Relaxed structures: In0.9375Ga0.0625P/GaAs on GaAs(001)

Each layer is strained to the substrate's lattice, and an alloy is one quasirandom cell.

A superlattice of the two layers (As24Ga25In23P24), relaxed in r2SCAN:
96
Lattice="7.9917 0 0 0 7.9917 0 0 0 35.1769" pbc="T T T"
In 0.004 0.003 0.751
In 3.992 0.003 0.751
In 0.004 3.993 0.751
In 3.992 3.993 0.751
P 1.998 0.012 2.291
P 5.994 0.005 2.272
P 1.998 3.983 2.291
P 5.994 3.991 2.272
In 1.998 1.998 3.849
In 5.994 1.998 3.811
In 1.998 5.994 3.805
In 5.994 5.994 3.794
P 4.001 5.994 5.324
P 7.986 5.994 5.324
P 4.018 1.998 5.368
P 7.969 1.998 5.368
In 4.022 4.017 6.877
In 7.965 4.017 6.877
In 4.022 7.971 6.877
In 7.965 7.971 6.877
P 1.998 0 8.36
P 1.998 3.995 8.36
P 5.994 4.096 8.461
P 5.994 7.892 8.461
In 1.998 1.998 9.88
In 5.994 1.998 9.88
In 1.998 5.994 9.879
Ga 5.994 5.994 9.878
P 4.097 5.994 11.297
P 7.891 5.994 11.297
P 0 1.998 11.4
P 3.996 1.998 11.4
In 4.016 4.023 12.882
In 7.971 4.023 12.882
In 4.016 7.965 12.882
In 7.971 7.965 12.882
P 1.998 4.019 14.392
P 5.994 4.002 14.436
P 1.998 7.968 14.392
P 5.994 7.985 14.436
In 1.998 1.998 15.908
In 5.994 1.998 15.952
In 1.998 5.994 15.951
In 5.994 5.994 15.966
P 0.012 1.998 17.481
P 3.984 1.998 17.481
P 0.005 5.994 17.5
P 3.991 5.994 17.5
Ga 0.004 0.004 18.788
Ga 3.992 0.004 18.788
Ga 0.004 3.992 18.788
Ga 3.992 3.992 18.788
As 1.998 0.002 20.203
As 5.994 0.003 20.195
As 1.998 3.994 20.203
As 5.994 3.992 20.195
Ga 1.998 1.998 21.611
Ga 5.994 1.998 21.606
Ga 1.998 5.994 21.607
Ga 5.994 5.994 21.601
As 3.997 1.998 23.018
As 7.991 1.998 23.018
As 3.997 5.994 23.015
As 7.99 5.994 23.015
Ga -0.001 -0.001 24.427
Ga 3.997 -0.001 24.427
Ga -0.001 3.996 24.427
Ga 3.997 3.996 24.427
As 1.998 0 25.836
As 5.994 0 25.838
As 1.998 3.996 25.836
As 5.994 3.996 25.838
Ga 1.998 1.998 27.246
Ga 5.994 1.998 27.247
Ga 1.998 5.994 27.246
Ga 5.994 5.994 27.247
As 0 1.998 28.656
As 3.996 1.998 28.656
As 0 5.994 28.656
As 3.996 5.994 28.656
Ga -0.001 0 30.066
Ga 3.996 0 30.066
Ga -0.001 3.996 30.066
Ga 3.996 3.996 30.066
As 1.998 0 31.474
As 5.994 0 31.477
As 1.998 3.996 31.474
As 5.994 3.996 31.477
Ga 1.998 1.998 32.886
Ga 5.994 1.998 32.889
Ga 1.998 5.994 32.884
Ga 5.994 5.994 32.89
As 0.002 1.998 34.279
As 3.994 1.998 34.279
As 0.003 5.994 34.283
As 3.993 5.994 34.283
